Relaxed surfaces of PdCa35N12Te18 (P1)

Miller indices refer to the conventional cell with roughly a = 12.0 Å, b = 12.0 Å, c = 13.1 Å, alpha = 90.0°, beta = 90.0°, gamma = 120.0°. A slab's termination, or an adsorbate's site, needn't be the most stable one. Unless it was free, the lattice is the bulk crystal's, which may come from another functional.

A (110) slab (70 Ca, 24 N, 2 Pd and 36 Te atoms), relaxed in r2SCAN with the first 54 atoms held:
132
Lattice="13.0318 0 0 -0.076 20.7862 0 0 0 25.6109" pbc="T T F"
Ca 10.189 15.756 10.447
Ca 0.591 19.098 10.439
Ca 5.894 1.934 10.539
Ca 9.288 5.221 10.462
Ca 1.63 8.848 10.506
Ca 4.893 12.008 10.644
Pd 4.976 9.103 10.734
Ca 5.881 5.021 10.836
Ca 9.309 2.147 10.888
Ca 1.441 11.975 10.899
Ca 0.586 16.028 10.857
Ca 10.193 18.843 10.861
Te 3.26 0.124 11.315
Te 11.924 7.054 11.293
Te 7.567 13.923 11.278
Ca 7.101 17.152 11.541
Ca 3.698 17.687 11.509
Ca 2.801 3.371 11.558
Ca 12.4 3.819 11.557
Ca 11.447 10.274 11.564
Ca 7.978 10.663 11.632
Te 3.431 6.846 11.928
Te 11.958 0.551 12.043
Te 7.383 7.564 11.998
Te 11.898 13.56 12.025
Te 3.202 14.395 12.022
Te 7.545 20.469 12.075
Te 9.731 4.043 13.536
Te 1.066 10.158 13.542
Te 9.743 17.043 13.537
Te 1.05 17.931 13.537
Te 5.393 3.173 13.586
Te 5.472 11.06 13.692
Ca 1.529 0.394 13.995
Ca 0.641 6.898 13.995
Ca 10.231 7.34 14.017
Ca 9.27 13.789 14.031
Ca 5.87 14.228 14.03
Ca 4.864 20.552 14.064
Te 5.428 17.384 14.171
Te 1.093 3.653 14.27
Te 9.776 10.556 14.297
Ca 3.751 8.555 14.614
Ca 7.116 5.685 14.69
Ca 2.79 12.618 14.736
Ca 12.379 15.469 14.704
Ca 11.423 19.521 14.73
Ca 7.981 1.556 14.751
Ca 11.446 1.83 15.096
Ca 3.735 5.464 15.105
Ca 7.126 8.782 15.146
Ca 12.389 12.399 15.125
Ca 2.785 15.722 15.089
Ca 7.958 19.222 15.14
Te 5.497 0.656 7.601
Te 9.777 6.47 7.573
Te 1.182 7.669 7.575
Te 9.731 14.481 7.559
Te 0.975 20.341 7.553
Te 5.258 13.262 7.656
Te 5.524 6.858 8.032
Ca 9.287 3.285 8.092
Ca 5.949 3.78 8.078
Ca 4.833 9.96 8.126
Ca 1.579 10.804 8.101
Ca 0.532 17.147 8.063
Ca 10.217 17.705 8.07
Te 9.796 0.104 8.289
Te 1.013 13.955 8.276
Ca 2.809 2.036 8.732
Ca 12.436 5.124 8.724
Ca 11.475 8.948 8.718
Ca 7.075 15.86 8.695
Ca 3.668 18.963 8.67
Ca 7.939 11.984 8.754
Ca 12.417 1.81 9.149
Ca 2.862 5.379 9.099
Ca 11.403 12.267 9.128
Ca 3.67 15.626 9.135
Ca 7.999 8.627 9.156
Ca 7.085 19.193 9.16
N 10.887 3.542 9.73
N 1.094 3.598 9.731
N 4.327 3.611 9.741
N 9.686 10.47 9.735
N -0.039 10.572 9.725
N 2.143 17.392 9.691
N 5.38 17.413 9.681
N 8.623 17.448 9.708
N 7.617 3.561 9.81
N 6.431 10.35 9.792
N 11.899 17.425 9.772
N 3.287 10.414 9.857
N 9.768 0.145 15.826
N 3.314 0.164 15.827
N 5.428 7.12 15.773
N 8.698 7.058 15.843
N 11.939 7.115 15.831
N 2.154 7.177 15.806
N 1.053 14.084 15.831
N 0.052 0.176 15.852
N 6.486 0.172 15.85
N 4.312 14.036 15.911
N 7.581 14.054 15.9
N 10.798 14.075 15.856
Ca 10.217 5.319 16.417
Ca 0.619 8.902 16.408
Ca 9.253 15.788 16.427
Ca 1.676 19.275 16.442
Ca 5.855 12.3 16.528
Ca 4.924 1.801 16.562
Ca 0.623 5.597 16.841
Ca 5.839 15.632 16.798
Pd 5.051 19.561 16.795
Ca 1.506 1.789 16.863
Ca 10.225 8.632 16.871
Ca 9.279 12.475 16.874
Te 7.584 3.621 17.298
Te 3.204 10.613 17.332
Te 11.858 17.498 17.36
Ca 8.068 0.442 17.538
Ca 7.081 6.791 17.488
Ca 3.757 7.449 17.451
Ca 2.711 13.787 17.508
Ca 12.372 14.322 17.507
Ca 11.4 20.697 17.497
Te 3.47 17.358 17.892
Te 11.888 3.099 17.998
Te 3.298 4.248 17.998
Te 7.538 9.981 18.049
Te 11.969 11.148 18.017
Te 7.217 18.25 17.981

A (2-10) slab (70 Ca, 24 N, 2 Pd and 36 Te atoms), relaxed in r2SCAN with the first 54 atoms held:
132
Lattice="13.0318 0 0 -0.0613 20.7147 0 0 0 25.7926" pbc="T T F"
Ca 7.966 1.587 10.507
Ca 2.786 5.26 10.531
Ca 12.394 8.56 10.532
Ca 7.116 12.143 10.456
Ca 3.72 15.551 10.502
Ca 11.416 19.052 10.512
Ca 11.43 1.42 10.914
Ca 12.384 5.48 10.921
Ca 2.8 8.348 10.941
Ca 3.713 12.431 10.908
Ca 7.947 19.182 10.884
Ca 7.095 15.197 10.96
Te 5.378 3.394 11.349
Te 9.758 10.348 11.336
Te 1.035 17.269 11.376
Ca 5.866 6.696 11.619
Ca 9.273 7.12 11.611
Ca 10.208 13.562 11.6
Ca 0.606 14.055 11.616
Ca 4.862 20.702 11.576
Ca 1.41 20.463 11.671
Te 5.442 9.961 11.943
Te 1.077 3.031 12.102
Te 9.716 3.863 12.084
Te 1.064 10.781 12.111
Te 9.745 16.804 12.092
Te 5.441 17.579 12.236
Te 7.597 0.369 13.556
Te 11.908 7.29 13.616
Te 7.559 13.296 13.612
Te 3.199 14.175 13.625
Te 11.867 20.255 13.604
Te 3.416 6.634 13.745
Ca 7.973 10.013 14.021
Ca 3.72 3.187 14.09
Ca 7.101 3.657 14.08
Ca 11.437 10.516 14.081
Ca 12.358 16.982 14.106
Ca 2.759 17.429 14.107
Te 3.171 20.665 14.332
Te 7.368 6.924 14.405
Te 11.897 13.748 14.354
Ca 4.879 11.601 14.656
Ca 10.219 1.989 14.75
Ca 0.625 4.856 14.799
Ca 1.614 8.853 14.797
Ca 5.833 15.736 14.826
Ca 9.239 18.615 14.784
Pd 4.961 8.779 15.131
Ca 0.616 1.765 15.188
Ca 10.215 5.052 15.196
Ca 1.467 11.968 15.17
Ca 9.247 15.536 15.183
Ca 5.839 18.831 15.167
Te 7.618 2.853 7.615
Te 3.166 4.01 7.621
Te 11.984 9.795 7.62
Te 7.545 10.947 7.559
Te 11.841 17.793 7.612
Te 3.52 16.992 7.744
Ca 11.44 0.254 8.137
Ca 12.428 6.617 8.146
Ca 2.724 7.193 8.147
Ca 3.767 13.556 8.131
Ca 7.066 14.13 8.123
Ca 7.971 20.393 8.085
Te 11.92 3.438 8.333
Te 3.226 10.386 8.295
Te 7.167 17.411 8.385
Ca 4.922 1.38 8.662
Ca 10.214 12.271 8.73
Ca 5.852 5.319 8.793
Ca 9.293 8.431 8.765
Ca 0.63 15.4 8.786
Ca 1.675 19.188 8.803
Pd 5.013 19.114 9.048
Ca 5.871 8.656 9.146
Ca 1.515 1.795 9.208
Ca 9.277 5.12 9.193
Ca 0.617 12.061 9.185
Ca 10.266 15.557 9.232
N 2.141 13.83 9.73
N 8.689 13.886 9.731
N 3.25 20.664 9.744
N 0.032 0.05 9.803
N 4.334 6.938 9.775
N 7.585 6.891 9.768
N 10.816 6.86 9.778
N 5.413 13.83 9.818
N 11.929 13.834 9.777
N 6.391 20.628 9.772
N 9.682 20.668 9.811
N 1.064 6.907 9.868
N 11.938 3.414 15.845
N 3.262 10.226 15.821
N 6.408 10.218 15.846
N 5.425 3.4 15.914
N 8.658 3.362 15.909
N 2.188 3.484 15.925
N 9.668 10.279 15.91
N 12.97 10.268 15.933
N 1.015 17.201 15.939
N 7.547 17.182 15.886
N 10.817 17.236 15.928
N 4.257 17.147 15.975
Ca 7.129 1.611 16.457
Ca 3.74 5.267 16.522
Ca 11.425 8.522 16.5
Ca 7.933 11.999 16.488
Ca 2.736 15.426 16.529
Ca 12.344 18.981 16.511
Ca 3.721 1.907 16.939
Ca 7.953 8.644 16.917
Ca 11.388 11.835 16.929
Ca 12.341 15.666 16.939
Ca 2.741 18.748 16.948
Ca 7.111 4.896 16.983
Te 1.042 6.871 17.402
Te 5.339 13.652 17.354
Te 9.702 20.653 17.351
Ca 4.849 10.353 17.543
Ca 10.274 3.094 17.552
Ca 0.581 3.706 17.571
Ca 1.478 9.997 17.6
Ca 5.868 16.904 17.591
Ca 9.204 17.477 17.57
Te 1.027 0.532 18.084
Te 9.822 6.265 18.08
Te 1.069 13.151 18.085
Te 9.633 14.27 18.06
Te 5.418 20.105 18.072
Te 5.423 7.329 18.284

A (1-20) slab (70 Ca, 24 N, 2 Pd and 36 Te atoms), relaxed in r2SCAN with the first 53 atoms held:
132
Lattice="13.0318 0 0 0.0147 20.9907 0 0 0 25.5754" pbc="T T F"
Ca 5.866 1.818 10.499
Ca 9.285 5.129 10.459
Ca 1.456 8.749 10.489
Ca 10.238 15.809 10.456
Ca 0.64 19.134 10.51
Ca 4.907 8.951 10.647
Ca 5.884 4.906 10.838
Ca 9.273 2.039 10.862
Ca 1.498 11.922 10.876
Ca 0.636 16.043 10.89
Ca 10.23 18.891 10.879
Te 7.59 13.937 11.239
Te 11.912 6.974 11.282
Ca 7.95 10.68 11.492
Ca 7.126 17.185 11.547
Te 3.431 20.941 11.516
Ca 2.8 3.235 11.586
Ca 12.394 3.696 11.564
Ca 11.415 10.244 11.553
Ca 3.75 17.759 11.622
Te 11.908 0.392 12.018
Te 3.216 6.551 12.003
Te 7.581 7.432 11.974
Te 11.927 13.523 12.003
Te 3.229 14.367 12.005
Te 7.383 20.516 12.099
Te 5.442 3.181 13.484
Te 9.758 3.901 13.513
Te 1.062 10.028 13.542
Te 5.362 10.861 13.477
Te 9.776 17.015 13.506
Te 1.066 17.868 13.548
Ca 1.614 0.157 13.963
Ca 0.601 6.725 14.001
Ca 10.203 7.215 13.975
Ca 9.278 13.706 13.965
Ca 5.863 14.116 13.959
Pd 4.976 20.822 14.067
Te 5.471 17.28 14.248
Te 1.064 3.449 14.277
Te 9.7 10.463 14.252
Ca 7.973 1.412 14.575
Ca 7.116 5.564 14.621
Ca 3.704 8.389 14.678
Ca 2.77 12.507 14.679
Ca 12.388 15.365 14.673
Ca 11.446 19.512 14.653
Ca 11.437 1.613 15.04
Ca 7.977 19.256 14.953
Ca 3.713 5.319 15.098
Ca 7.085 8.634 15.079
Ca 12.368 12.281 15.064
Ca 2.789 15.589 15.06
Te 5.354 13.444 7.465
Te 5.442 0.503 7.609
Te 9.722 6.384 7.566
Te 1.107 7.496 7.625
Te 9.814 14.549 7.561
Te 1.051 20.394 7.653
Ca 9.25 3.188 8.083
Ca 5.899 3.704 8.082
Ca 1.812 10.66 8.053
Ca 0.6 17.186 8.116
Ca 10.279 17.772 8.088
Te 5.418 6.802 8.274
Te 1.119 13.972 8.289
Te 9.746 20.951 8.334
Pd 4.922 10.984 8.424
Ca 8.06 12.022 8.614
Ca 12.391 5.014 8.724
Ca 11.46 8.9 8.681
Ca 7.143 15.938 8.691
Ca 2.783 1.894 8.775
Ca 3.731 19.031 8.771
Ca 7.912 8.64 8.935
Ca 2.796 5.226 9.137
Ca 11.537 12.25 9.069
Ca 12.386 1.695 9.151
Ca 3.734 15.721 9.187
Ca 7.124 19.253 9.169
N 9.676 10.471 9.633
N 1.056 3.435 9.748
N 10.856 3.424 9.721
N 4.293 3.458 9.736
N 6.476 10.478 9.689
N 13.013 10.492 9.71
N 5.435 17.46 9.733
N 8.667 17.507 9.718
N 7.596 3.44 9.783
N 2.199 17.444 9.766
N 11.946 17.47 9.8
N 3.295 10.526 9.872
Ca 4.956 12.253 10.649
N 3.31 20.97 15.645
N 1.048 13.941 15.747
N 9.696 20.947 15.697
N 6.366 20.978 15.688
N 8.677 6.925 15.811
N 2.123 7.006 15.843
N 5.398 6.98 15.762
N 11.915 6.961 15.824
N 4.327 13.866 15.829
N 7.575 13.914 15.81
N 10.804 13.992 15.807
N 0.016 20.886 15.863
Ca 4.865 1.787 16.193
Ca 10.2 5.178 16.379
Ca 0.592 8.744 16.413
Ca 5.854 12.132 16.396
Ca 9.256 15.727 16.372
Ca 1.401 19.063 16.428
Ca 4.881 19.317 16.547
Ca 1.447 1.55 16.826
Ca 0.598 5.412 16.837
Ca 10.193 8.508 16.829
Ca 9.272 12.396 16.82
Ca 5.856 15.46 16.8
Te 7.546 3.424 17.194
Ca 7.926 0.221 17.344
Te 3.224 10.447 17.269
Te 11.858 17.447 17.263
Ca 7.066 6.646 17.439
Ca 12.404 14.229 17.45
Ca 11.342 20.67 17.444
Ca 3.729 7.264 17.474
Ca 2.714 13.647 17.456
Te 11.838 2.876 17.94
Te 3.162 16.872 17.928
Te 7.579 18.067 17.88
Te 3.271 4.009 17.952
Te 7.516 9.863 17.973
Te 11.958 11.036 17.958

A (01-1) slab (70 Ca, 24 N, 2 Pd and 36 Te atoms), relaxed in r2SCAN with the first 63 atoms held:
132
Lattice="12.0934 0 0 -6.1317 16.6702 0 0 0 31.2268" pbc="T T F"
Ca 0.76 4.044 12.267
Ca 6.81 9.575 12.354
Ca 0.711 15.171 12.473
N 0.086 1.655 12.571
Te 1.621 7.22 12.579
N 6.146 7.21 12.598
Te -4.494 12.755 12.583
Te 7.67 1.655 12.657
N 0.028 12.784 12.652
Ca 6.838 4.842 12.813
Ca 0.744 10.4 12.838
Ca -5.387 15.936 12.828
Te 3.9 3.614 13.636
Te -2.185 9.182 13.619
Te 3.775 14.718 13.625
Ca 10.417 2.84 13.82
Ca 4.358 8.395 13.837
Ca -1.801 13.959 13.927
Ca -0.978 6.305 14.428
Ca 5.026 11.857 14.488
Ca 4.956 0.703 14.598
N 0.102 4.221 14.577
N 6.132 9.76 14.621
Ca 1.202 2.114 14.711
N 0.003 15.328 14.737
Ca 7.234 7.67 14.77
Ca 1.123 13.201 14.887
Ca 1.899 5.56 15.362
Ca 7.913 11.131 15.411
Te 8.438 4.804 15.605
Te 2.354 10.321 15.621
Te -3.872 15.899 15.561
Ca 1.805 16.567 15.606
Ca 5.475 3.607 16.424
Ca -0.575 9.126 16.408
Ca 5.415 14.657 16.428
N 0.11 6.762 16.622
N 6.16 12.29 16.649
N 6.135 1.085 16.672
Te 10.697 1.213 16.657
Te 4.644 6.748 16.655
Te -1.38 12.516 16.719
Pd -0.669 15.558 16.753
Ca -0.554 4.394 16.851
Ca 5.46 9.939 16.892
Te 2.43 3.17 17.637
Te 8.421 8.763 17.683
Te 2.5 14.176 17.686
Ca 8.044 2.453 17.936
Ca 1.897 7.942 17.879
Ca -4.16 13.537 17.86
Ca 1.283 0.292 18.477
Ca 7.276 5.896 18.544
Ca 1.246 11.393 18.538
N 6.223 3.75 18.644
N 0.105 9.309 18.651
N 6.177 14.865 18.681
Ca 5.137 1.555 18.777
Ca -0.986 7.218 18.811
Ca 5.109 12.737 18.859
Ca -1.667 10.694 19.448
Te -2.027 15.43 19.408
Ca 4.378 16.194 19.451
Ca 1.246 6.397 7.901
Te 10.678 1.956 8.436
Ca 5.221 4.169 8.374
Te 4.368 7.461 8.354
Ca -0.765 10.12 8.364
Ca 5.184 15.358 8.387
Te -1.397 13.298 8.515
N 0.254 8.11 8.672
Ca 5.866 11.129 8.701
Ca -0.328 16.568 8.746
N 5.977 2.09 8.899
N 5.961 13.274 8.867
Te 2.261 3.862 9.397
Te 8.429 9.491 9.497
Pd -0.428 4.137 9.603
Te 2.323 15.169 9.601
Ca 7.884 2.983 9.739
Ca -4.236 14.17 9.762
Ca 1.966 9 9.866
Ca 1.117 1.171 10.431
Ca 7.104 6.768 10.367
N 6.099 4.661 10.519
Ca 1.031 12.477 10.497
N 6.089 15.769 10.541
Ca -0.953 8.019 10.615
N 0.108 10.344 10.574
Ca 5.005 2.479 10.921
Ca 4.924 13.669 10.88
Ca 10.375 0.464 11.301
Te 9.882 5.188 11.342
Ca 4.301 5.989 11.282
Ca -1.772 11.58 11.325
Te 3.925 10.792 11.453
Te -2.241 16.284 11.496
Ca 4.428 5.074 19.486
Te 9.982 4.339 19.616
Te 3.899 9.941 19.651
Ca 0.735 14.255 20.234
Ca 0.825 3.154 20.312
Ca 7.013 8.847 20.489
N 0.15 0.816 20.678
Te 7.785 0.777 20.741
N 6.18 6.246 20.686
Te 1.658 6.289 20.684
Te -4.351 11.936 20.695
N 0.105 11.888 20.67
Ca 0.75 9.42 21.014
Ca -5.229 14.986 20.977
Ca 6.894 3.96 21.051
Te -2.098 8.273 21.74
Te 3.996 2.718 21.805
Ca 4.327 7.671 21.815
Ca 10.466 2.141 21.93
Te 4.047 13.849 21.91
Ca -1.648 13.095 22.012
Ca -1.128 16.371 22.322
Ca -1.138 5.347 22.433
N 6.109 8.735 22.523
N 0.245 14.488 22.535
Ca 1.332 1.224 22.648
N 0.28 3.425 22.589
Ca 1.415 12.293 22.556
Ca 7.359 6.9 22.823
Ca 5.282 10.74 22.767
Ca 2.026 4.537 23.203
Ca 1.976 15.585 23.206
Te -3.592 15.238 23.645
Te 8.512 4.036 23.742
Te 2.451 9.609 23.699
